Relaxed crystal structures

Ti2WNi (Fm-3m), relaxed in PBEsol:
{"group": "Fm-3m", "cell": {"a": 6.103}, "sites": [["Ti", "8c", 0.25, 0.25, 0.25], ["Ni", "4a", 0, 0, 0], ["W", "4b", 0.5, 0.5, 0.5]]}
